Relaxed structures from a DFT study of the gas-phase oxidative addition Ir(C2H4)Cp + CH3CH2I → Ir(C2H4)(C2H5)CpI

They can include metastable forms and fragments. Learned potentials proposed many of the starting structures.

A free molecule (7 C, 9 H and 1 Ir atoms, singlet), relaxed in ωB97X-D3(BJ):
17
pbc="F F F"
Ir -0.245 -0.34 -0.269
C -0.319 0.067 -2.292
H -0.337 -0.848 -2.905
H 0.375 0.82 -2.682
C -1.568 0.453 -1.642
H -2.44 -0.197 -1.809
H -1.845 1.507 -1.525
C 1.601 -0.828 0.935
H 2.437 -1.445 0.614
C 1.413 0.56 0.686
H 2.105 1.225 0.17
C 0.156 0.975 1.329
H -0.224 1.995 1.366
C -0.411 -0.162 1.973
H -1.327 -0.197 2.558
C 0.42 -1.274 1.617
H 0.21 -2.312 1.876

A free molecule (9 C, 14 H, 1 I and 1 Ir atoms, singlet), relaxed in ωB97X-D3(BJ):
25
pbc="F F F"
Ir -0.337 0.147 0.287
C -1.781 0.911 -1.102
H -1.314 1.605 -1.809
H -2.352 0.102 -1.563
C -2.131 1.341 0.195
H -2.961 0.869 0.725
H -1.91 2.368 0.503
C -0.203 -1.267 -1.294
H -1.2 -1.697 -1.461
H 0.068 -0.718 -2.212
C 0.782 -2.409 -1.062
H 1.83 -2.069 -1.014
H 0.555 -2.949 -0.13
H 0.722 -3.138 -1.889
C 0.609 1.741 1.622
H 0.05 2.525 2.131
C 0.906 0.465 2.147
H 0.598 0.086 3.121
C 1.619 -0.288 1.147
H 2.011 -1.294 1.271
C 1.784 0.568 0.001
H 2.302 0.314 -0.922
C 1.123 1.803 0.275
H 1.068 2.662 -0.394
I -1.838 -1.679 1.426

The reactants' complex (9 C, 14 H, 1 I and 1 Ir atoms, singlet), relaxed in ωB97X-D3(BJ):
25
pbc="F F F"
Ir -0.393 0.455 0.582
C -1.001 1.373 -1.197
H -1.242 0.721 -2.046
H -0.37 2.221 -1.492
C -1.999 1.566 -0.165
H -2.1 2.557 0.295
H -2.96 1.046 -0.258
C 0.96 -0.39 2.111
H 0.977 -1.446 2.381
C 0.161 0.613 2.756
H -0.507 0.466 3.602
C 0.407 1.838 2.06
H -0.046 2.804 2.279
C 1.414 1.595 1.051
H 1.832 2.349 0.386
C 1.792 0.22 1.111
H 2.558 -0.273 0.515
C 0.889 -2.185 -1.81
H 1.361 -2.455 -2.769
H 1.154 -1.145 -1.563
H 1.3 -2.838 -1.024
C -0.614 -2.328 -1.916
H -1.038 -1.701 -2.71
H -0.945 -3.365 -2.062
I -1.59 -1.696 -0.117
